Relaxed structures: I4/mmm Pt2Si(101) on Fd-3m YIr2(111)

7 cells of Pt2Si(101) on 4 of YIr2(111), with [3-1-3] along [10-1]; the film is strained by +2.0% and −2.6% in the plane and +0.3% along its normal. The learned potential PET-MAD placed the film on the substrate, for up to three pairs of terminations. DFT then relaxed up to 6 Å on each side of the interface, with the rest of the substrate held and the rest of the film rigid, and the same atoms of each slab alone.

The interface (48 Ir, 56 Pt, 28 Si and 24 Y atoms), relaxed in r2SCAN+rVV10:
156
Lattice="10.6258 0 0 -5.3129 9.2022 0 0 0 38.4" pbc="T T F"
Y 0.009 3.064 6.684
Y 5.321 3.064 6.684
Y -2.648 7.666 6.684
Y 2.665 7.666 6.684
Ir 1.307 0.744 8.096
Ir 4.02 0.748 8.1
Ir 6.62 0.744 8.096
Ir 9.333 0.748 8.1
Ir 2.662 3.098 8.095
Ir 7.975 3.098 8.095
Ir -1.35 5.345 8.096
Ir 1.363 5.349 8.1
Ir 3.963 5.345 8.096
Ir 6.676 5.349 8.1
Ir 0.005 7.699 8.095
Ir 5.318 7.699 8.095
Y 0.004 3.067 9.824
Y 5.317 3.067 9.824
Y -2.653 7.668 9.824
Y 2.66 7.668 9.824
Ir 2.66 1.532 10.216
Ir 7.973 1.532 10.216
Ir 0.004 6.133 10.216
Ir 5.317 6.133 10.216
Y 0.001 -0.001 10.812
Y 5.314 -0.001 10.812
Y -2.655 4.6 10.812
Y 2.658 4.6 10.812
Ir 2.657 0 12.414
Ir 7.969 0 12.414
Ir -1.328 2.301 12.414
Ir 1.328 2.301 12.414
Ir 3.985 2.301 12.414
Ir 6.641 2.301 12.414
Ir 0 4.601 12.414
Ir 5.313 4.601 12.414
Ir -3.985 6.902 12.414
Ir -1.328 6.902 12.414
Ir 1.328 6.902 12.414
Ir 3.985 6.902 12.414
Y 5.329 0.03 14.089
Y 2.614 4.605 14.087
Y 7.962 4.6 14.119
Y 5.321 9.174 14.095
Ir 2.657 7.662 14.509
Ir -0.017 3.018 14.582
Ir 5.278 3.106 14.582
Ir -2.613 7.674 14.578
Y 2.664 1.53 15.17
Y 7.98 1.557 15.182
Y -0.033 6.125 15.188
Y 5.332 6.113 15.188
Ir 1.396 8.512 16.645
Ir 3.88 3.814 16.715
Ir 2.549 6.165 16.668
Ir 3.999 8.323 16.684
Ir -3.91 8.383 16.74
Ir -1.31 8.523 16.747
Ir 0.066 1.464 16.755
Ir 5.34 1.637 16.778
Ir -1.363 3.773 16.795
Ir 1.228 3.787 16.763
Ir 6.593 3.875 16.826
Ir -2.592 6.153 16.831
Y 8.405 1.434 18.511
Y 2.664 1.539 18.495
Y 4.984 5.796 18.512
Y -0.129 6.576 18.515
Ir 5.781 0.232 18.828
Ir 2.19 4.873 18.826
Ir 5.314 8.674 18.824
Ir 7.961 4.606 18.925
Pt 2.645 7.687 20.288
Pt 0.418 1.231 20.682
Pt 7.127 2.485 20.736
Pt 3.492 3.64 20.701
Pt -0.403 4.959 20.735
Pt 6.543 6.403 20.717
Pt -1.271 8.977 20.701
Si 6.43 0.197 21.167
Si 1.932 5.5 21.157
Si 4.899 8.152 21.154
Si -1.202 2.813 21.286
Si 5.671 4.256 21.299
Si -1.831 6.785 21.3
Si 2.646 1.547 21.464
Pt 8.675 0.6 22.128
Pt 4.129 6.013 22.123
Pt 0.462 7.238 22.128
Pt -2.664 4.617 22.231
Pt 4.928 1.951 22.257
Pt 1.157 3.321 22.251
Pt -3.461 8.57 22.251
Pt 6.437 0.207 23.782
Pt -1.165 2.832 23.785
Pt 5.658 4.201 23.787
Pt 1.902 5.5 23.78
Pt -1.885 6.809 23.79
Pt 4.897 8.131 23.783
Pt 2.638 1.545 23.877
Si 8.697 0.659 24.59
Si 4.932 1.979 24.634
Si 1.111 3.313 24.63
Si 7.95 4.611 24.616
Si 4.152 5.939 24.591
Si 0.372 7.236 24.589
Si -3.445 8.54 24.63
Pt 0.356 1.105 25.433
Pt 7.187 2.419 25.433
Pt 3.392 3.734 25.433
Pt -0.403 5.048 25.433
Pt 6.428 6.363 25.433
Pt 2.633 7.678 25.433
Pt -1.162 8.992 25.433
Pt 8.58 0.642 27.079
Pt 4.785 1.957 27.079
Pt 0.99 3.272 27.079
Pt 7.821 4.586 27.079
Pt 4.026 5.901 27.079
Pt 0.231 7.215 27.079
Pt -3.564 8.53 27.079
Si 0.227 1.08 27.891
Si 7.058 2.395 27.891
Si 3.263 3.71 27.891
Si -0.532 5.024 27.891
Si 6.299 6.339 27.891
Si 2.504 7.653 27.891
Si -1.291 8.968 27.891
Pt 6.287 0.201 28.716
Pt 2.492 1.516 28.716
Pt -1.303 2.83 28.716
Pt 5.528 4.145 28.716
Pt 1.733 5.459 28.716
Pt -2.062 6.774 28.716
Pt 4.769 8.089 28.716
Pt 0.202 1.076 30.3
Pt 7.033 2.391 30.3
Pt 3.238 3.705 30.3
Pt -0.557 5.02 30.3
Pt 6.274 6.334 30.3
Pt 2.479 7.649 30.3
Pt -1.316 8.964 30.3
Si 6.273 0.201 31.264
Si 2.478 1.516 31.264
Si -1.317 2.83 31.264
Si 5.514 4.145 31.264
Si 1.719 5.46 31.264
Si -2.076 6.774 31.264
Si 4.755 8.089 31.264
Pt 8.55 0.638 31.752
Pt 4.755 1.952 31.752
Pt 0.96 3.267 31.752
Pt 7.791 4.582 31.752
Pt 3.996 5.896 31.752
Pt 0.201 7.211 31.752
Pt -3.594 8.525 31.752

The strained slab of I4/mmm Pt2Si(101) alone (56 Pt and 28 Si atoms), relaxed in r2SCAN+rVV10:
84
Lattice="10.6258 0 0 -5.3129 9.2022 0 0 0 24" pbc="T T F"
Pt 0.379 1.098 6.513
Pt 7.21 2.412 6.513
Pt 3.415 3.727 6.513
Pt -0.38 5.042 6.513
Pt 6.451 6.356 6.513
Pt 2.656 7.671 6.513
Pt -1.139 8.985 6.513
Si 6.45 0.224 7.023
Si 2.655 1.539 7.023
Si -1.14 2.853 7.023
Si 5.691 4.168 7.023
Si 1.896 5.483 7.023
Si -1.899 6.797 7.023
Si 4.932 8.112 7.023
Pt 8.726 0.66 7.95
Pt 4.931 1.975 7.95
Pt 1.136 3.289 7.95
Pt -2.659 4.604 7.95
Pt 4.172 5.919 7.95
Pt 0.377 7.233 7.95
Pt -3.418 8.548 7.95
Pt 6.441 0.22 9.542
Pt 2.647 1.535 9.542
Pt -1.148 2.85 9.542
Pt 5.682 4.164 9.542
Pt 1.887 5.479 9.542
Pt -1.907 6.793 9.542
Pt 4.923 8.108 9.542
Si 8.713 0.656 10.366
Si 4.918 1.971 10.366
Si 1.123 3.286 10.366
Si 7.954 4.6 10.366
Si 4.159 5.915 10.366
Si 0.364 7.229 10.366
Si -3.431 8.544 10.366
Pt 0.359 1.093 11.177
Pt 7.19 2.408 11.177
Pt 3.395 3.723 11.177
Pt -0.4 5.037 11.177
Pt 6.431 6.352 11.177
Pt 2.636 7.666 11.177
Pt -1.159 8.981 11.177
Pt 8.583 0.631 12.824
Pt 4.788 1.946 12.824
Pt 0.993 3.261 12.824
Pt 7.824 4.575 12.824
Pt 4.029 5.89 12.824
Pt 0.234 7.204 12.824
Pt -3.561 8.519 12.824
Si 0.23 1.069 13.636
Si 7.061 2.384 13.636
Si 3.266 3.699 13.636
Si -0.529 5.013 13.636
Si 6.302 6.328 13.636
Si 2.507 7.642 13.636
Si -1.288 8.957 13.636
Pt 6.29 0.19 14.461
Pt 2.495 1.504 14.461
Pt -1.3 2.819 14.461
Pt 5.531 4.134 14.461
Pt 1.736 5.448 14.461
Pt -2.059 6.763 14.461
Pt 4.772 8.078 14.461
Pt 0.205 1.065 16.045
Pt 7.036 2.38 16.045
Pt 3.241 3.694 16.045
Pt -0.554 5.009 16.045
Pt 6.277 6.323 16.045
Pt 2.482 7.638 16.045
Pt -1.313 8.953 16.045
Si 6.276 0.19 17.009
Si 2.48 1.505 17.009
Si -1.314 2.819 17.009
Si 5.517 4.134 17.009
Si 1.722 5.448 17.009
Si -2.073 6.763 17.009
Si 4.757 8.078 17.009
Pt 8.553 0.627 17.497
Pt 4.758 1.941 17.497
Pt 0.963 3.256 17.497
Pt 7.794 4.571 17.497
Pt 3.999 5.885 17.497
Pt 0.204 7.2 17.497
Pt -3.591 8.514 17.497

The interface (48 Ir, 56 Pt, 28 Si and 24 Y atoms), relaxed in r2SCAN+rVV10:
156
Lattice="10.6258 0 0 -5.3129 9.2022 0 0 0 38.4" pbc="T T F"
Ir 1.322 0.755 7.16
Ir 4.009 0.752 7.157
Ir 6.635 0.755 7.16
Ir 9.322 0.752 7.157
Ir 2.66 3.083 7.154
Ir 7.973 3.083 7.154
Ir -1.334 5.357 7.16
Ir 1.353 5.353 7.157
Ir 3.978 5.357 7.16
Ir 6.665 5.353 7.157
Ir 0.004 7.684 7.154
Ir 5.317 7.684 7.154
Y 0.005 3.065 8.424
Y 5.318 3.065 8.424
Y -2.651 7.666 8.424
Y 2.662 7.666 8.424
Ir 2.662 1.535 9.274
Ir 7.975 1.535 9.274
Ir 0.005 6.136 9.274
Ir 5.318 6.136 9.274
Y -2.653 4.599 9.737
Y 2.66 4.599 9.737
Y -5.309 9.2 9.737
Y 0.004 9.2 9.737
Ir -1.306 2.31 11.371
Ir 1.316 2.305 11.376
Ir 4.007 2.31 11.371
Ir 6.629 2.305 11.376
Ir 0.004 4.584 11.373
Ir 5.317 4.584 11.373
Ir -3.962 6.911 11.371
Ir -1.341 6.906 11.376
Ir 1.351 6.911 11.371
Ir 3.972 6.906 11.376
Ir -2.652 9.185 11.373
Ir 2.661 9.185 11.373
Y 0 0 13.018
Y 5.313 0 13.018
Y -2.656 4.601 13.018
Y 2.657 4.601 13.018
Ir 5.25 3.008 13.601
Ir 0.006 3.06 13.615
Ir -2.563 7.643 13.6
Ir 2.643 7.77 13.587
Y 5.324 6.136 13.886
Y 2.652 1.518 14.112
Y 7.961 1.558 14.109
Y 0.016 6.146 14.104
Ir 2.625 6.204 15.647
Ir 4.067 8.518 15.647
Ir 6.615 3.816 15.671
Ir 1.31 3.934 15.735
Ir 3.902 3.88 15.67
Ir -2.616 6.065 15.695
Ir -3.913 8.443 15.678
Ir 0.08 1.533 15.819
Ir -1.38 3.781 15.75
Ir 5.233 1.556 15.923
Ir -1.265 8.385 15.894
Ir 1.377 8.55 15.863
Y 5.326 6.168 16.886
Y 2.658 1.362 17.507
Y 7.804 1.673 17.508
Y 0.176 6.279 17.504
Ir 2.664 4.842 17.919
Ir 7.802 4.524 17.967
Ir -5.135 9.062 17.976
Ir 5.325 0.004 18.165
Y 0.007 3.127 18.183
Y 3.026 7.809 18.213
Y 5.036 3.399 18.269
Y -2.734 7.311 18.281
Pt 5.359 6.272 19.749
Pt 9.803 1.101 20.115
Pt 2.296 3.364 20.079
Pt -1.257 4.987 20.105
Pt 6.286 2.219 20.317
Si 3.049 5.627 20.297
Pt -2.168 9.042 20.274
Si 7.012 4.558 20.378
Pt 1.47 7.49 20.352
Si -4.554 8.527 20.432
Si -0.805 7.171 20.823
Si 7.702 0.422 20.854
Si 3.977 1.953 20.872
Si 0.076 3.165 21.044
Pt 4.678 4.195 21.59
Pt -3.09 6.688 21.598
Pt 3.948 7.885 21.627
Pt 5.396 0.12 21.819
Pt 1.526 1.38 21.777
Pt 8.45 2.824 21.774
Pt 0.911 5.293 21.765
Pt 7.708 0.538 23.316
Pt 3.87 1.92 23.319
Pt 6.899 4.527 23.286
Pt 3.139 5.803 23.304
Pt -0.711 7.099 23.297
Pt -4.487 8.414 23.302
Pt 0.082 3.18 23.428
Si 4.643 4.087 24.087
Si 0.863 5.398 24.146
Si -2.972 6.687 24.087
Si 3.887 7.991 24.089
Si 5.393 0.118 24.162
Si 1.6 1.401 24.159
Si 8.398 2.76 24.152
Pt 9.947 0.996 24.951
Pt 6.152 2.311 24.951
Pt 2.357 3.626 24.951
Pt -1.438 4.94 24.951
Pt 5.393 6.255 24.951
Pt 1.598 7.569 24.951
Pt -2.197 8.884 24.951
Pt 5.31 0.216 26.598
Pt 1.515 1.531 26.598
Pt 8.346 2.845 26.598
Pt 4.551 4.16 26.598
Pt 0.756 5.475 26.598
Pt -3.039 6.789 26.598
Pt 3.792 8.104 26.598
Si 9.861 1.096 27.41
Si 6.066 2.411 27.41
Si 2.271 3.725 27.41
Si -1.524 5.04 27.41
Si 5.307 6.355 27.41
Si 1.512 7.669 27.41
Si -2.283 8.984 27.41
Pt 7.576 0.667 28.235
Pt 3.781 1.982 28.235
Pt -0.014 3.296 28.235
Pt 6.817 4.611 28.235
Pt 3.022 5.925 28.235
Pt -0.773 7.24 28.235
Pt -4.568 8.555 28.235
Pt 9.845 1.116 29.818
Pt 6.05 2.43 29.818
Pt 2.255 3.745 29.818
Pt -1.54 5.059 29.818
Pt 5.291 6.374 29.818
Pt 1.496 7.689 29.818
Pt -2.299 9.003 29.818
Si 7.569 0.679 30.782
Si 3.774 1.994 30.782
Si -0.021 3.309 30.782
Si 6.81 4.623 30.782
Si 3.015 5.938 30.782
Si -0.78 7.252 30.782
Si -4.575 8.567 30.782
Pt 5.291 0.24 31.271
Pt 1.496 1.555 31.271
Pt 8.327 2.869 31.271
Pt 4.532 4.184 31.271
Pt 0.737 5.499 31.271
Pt -3.058 6.813 31.271
Pt 3.773 8.128 31.271

The interface (48 Ir, 56 Pt, 28 Si and 24 Y atoms), relaxed in r2SCAN+rVV10:
156
Lattice="10.6258 0 0 -5.3129 9.2022 0 0 0 38.4" pbc="T T F"
Ir -2.643 4.596 6.766
Ir 2.67 4.596 6.766
Ir -5.3 9.197 6.766
Ir 0.013 9.197 6.766
Y 0.004 3.06 7.179
Y 5.317 3.06 7.179
Y -2.652 7.661 7.179
Y 2.66 7.661 7.179
Ir 1.341 0.761 8.834
Ir 3.983 0.769 8.826
Ir 6.653 0.761 8.834
Ir 9.296 0.769 8.826
Ir 2.653 3.05 8.815
Ir 7.966 3.05 8.815
Ir -1.316 5.363 8.834
Ir 1.326 5.37 8.826
Ir 3.997 5.363 8.834
Ir 6.639 5.37 8.826
Ir -0.003 7.651 8.815
Ir 5.31 7.651 8.815
Y 0 3.063 10.46
Y 5.313 3.063 10.46
Y -2.656 7.664 10.46
Y 2.657 7.664 10.46
Ir 2.659 1.529 11.013
Ir 7.972 1.529 11.013
Ir 0.002 6.13 11.013
Ir 5.315 6.13 11.013
Y 2.656 4.596 11.511
Y 7.969 4.596 11.511
Y 0 9.197 11.511
Y 5.313 9.197 11.511
Ir 2.657 0 13.18
Ir 7.969 0 13.18
Ir -1.328 2.301 13.18
Ir 1.328 2.301 13.18
Ir 3.985 2.301 13.18
Ir 6.641 2.301 13.18
Ir 0 4.601 13.18
Ir 5.313 4.601 13.18
Ir -3.985 6.902 13.18
Ir -1.328 6.902 13.18
Ir 1.328 6.902 13.18
Ir 3.985 6.902 13.18
Y -2.64 4.601 14.841
Y 2.673 4.594 14.784
Y 0.008 9.178 14.79
Y 5.315 9.194 14.773
Ir 0.029 2.993 15.325
Ir 5.302 3.064 15.319
Ir -2.731 7.716 15.411
Ir 2.71 7.662 15.355
Y 2.676 1.49 15.839
Y 7.997 1.493 15.848
Y 0.063 6.116 15.865
Y 5.342 6.149 15.884
Ir 0.089 1.456 17.435
Ir 5.394 1.492 17.388
Ir 1.34 3.826 17.399
Ir 4.001 3.794 17.441
Ir -1.213 8.362 17.435
Ir 6.642 3.804 17.472
Ir -2.58 6.087 17.483
Ir 2.699 6.087 17.486
Ir 1.426 8.401 17.536
Ir 4.11 8.424 17.481
Ir -1.263 3.735 17.558
Ir -3.861 8.369 17.917
Y 2.865 1.576 19.012
Y 7.939 1.526 19.065
Y 5.255 5.893 19.109
Y 0.088 6.026 19.092
Si -2.599 4.551 19.441
Pt 5.311 0.014 19.701
Pt 2.541 4.388 19.747
Pt 2.793 7.668 19.817
Pt 0.308 0.628 20.15
Si -3.444 8.026 20.228
Si 1.167 2.929 21.146
Si 4.827 1.812 21.218
Pt 7.165 3.149 21.215
Pt 6.933 5.922 21.344
Si 8.905 0.162 21.404
Pt -1.211 4.99 21.353
Si 3.441 5.983 21.392
Si 0.809 7.586 21.438
Pt -1.587 7.713 21.626
Pt 4.78 4.076 21.822
Pt 2.596 1.129 21.954
Pt -0.984 2.374 21.974
Pt 5.025 7.684 22.046
Pt 6.674 0.563 22.098
Pt 1.345 5.279 22.11
Pt 4.766 1.808 23.705
Pt 1.08 3.011 23.698
Pt 7.851 4.417 23.718
Pt -3.482 8.305 23.715
Pt 8.722 0.418 23.804
Pt 3.952 5.745 23.764
Pt 0.252 7.105 23.77
Si 5.576 3.993 24.323
Si -1.242 2.679 24.428
Si -2.008 6.575 24.369
Si 6.356 0.063 24.491
Si 2.541 1.289 24.488
Si 1.739 5.252 24.53
Si 4.885 7.875 24.512
Pt 0.276 0.892 25.332
Pt 7.106 2.207 25.332
Pt 3.312 3.521 25.332
Pt -0.483 4.836 25.332
Pt 6.347 6.15 25.332
Pt 2.553 7.465 25.332
Pt -1.242 8.78 25.332
Pt 6.264 0.112 26.979
Pt 2.47 1.426 26.979
Pt -1.325 2.741 26.979
Pt 5.505 4.056 26.979
Pt 1.71 5.37 26.979
Pt -2.084 6.685 26.979
Pt 4.746 7.999 26.979
Si 0.19 0.992 27.791
Si 7.021 2.306 27.791
Si 3.226 3.621 27.791
Si -0.569 4.936 27.791
Si 6.262 6.25 27.791
Si 2.467 7.565 27.791
Si -1.328 8.879 27.791
Pt 8.53 0.562 28.616
Pt 4.735 1.877 28.616
Pt 0.94 3.192 28.616
Pt 7.771 4.506 28.616
Pt 3.976 5.821 28.616
Pt 0.181 7.136 28.616
Pt -3.613 8.45 28.616
Pt 0.174 1.011 30.199
Pt 7.005 2.326 30.199
Pt 3.21 3.64 30.199
Pt -0.585 4.955 30.199
Pt 6.246 6.27 30.199
Pt 2.451 7.584 30.199
Pt -1.344 8.899 30.199
Si 8.523 0.575 31.163
Si 4.728 1.889 31.163
Si 0.933 3.204 31.163
Si 7.764 4.519 31.163
Si 3.969 5.833 31.163
Si 0.174 7.148 31.163
Si -3.621 8.463 31.163
Pt 6.245 0.136 31.652
Pt 2.45 1.45 31.652
Pt -1.345 2.765 31.652
Pt 5.486 4.079 31.652
Pt 1.691 5.394 31.652
Pt -2.104 6.709 31.652
Pt 4.727 8.023 31.652
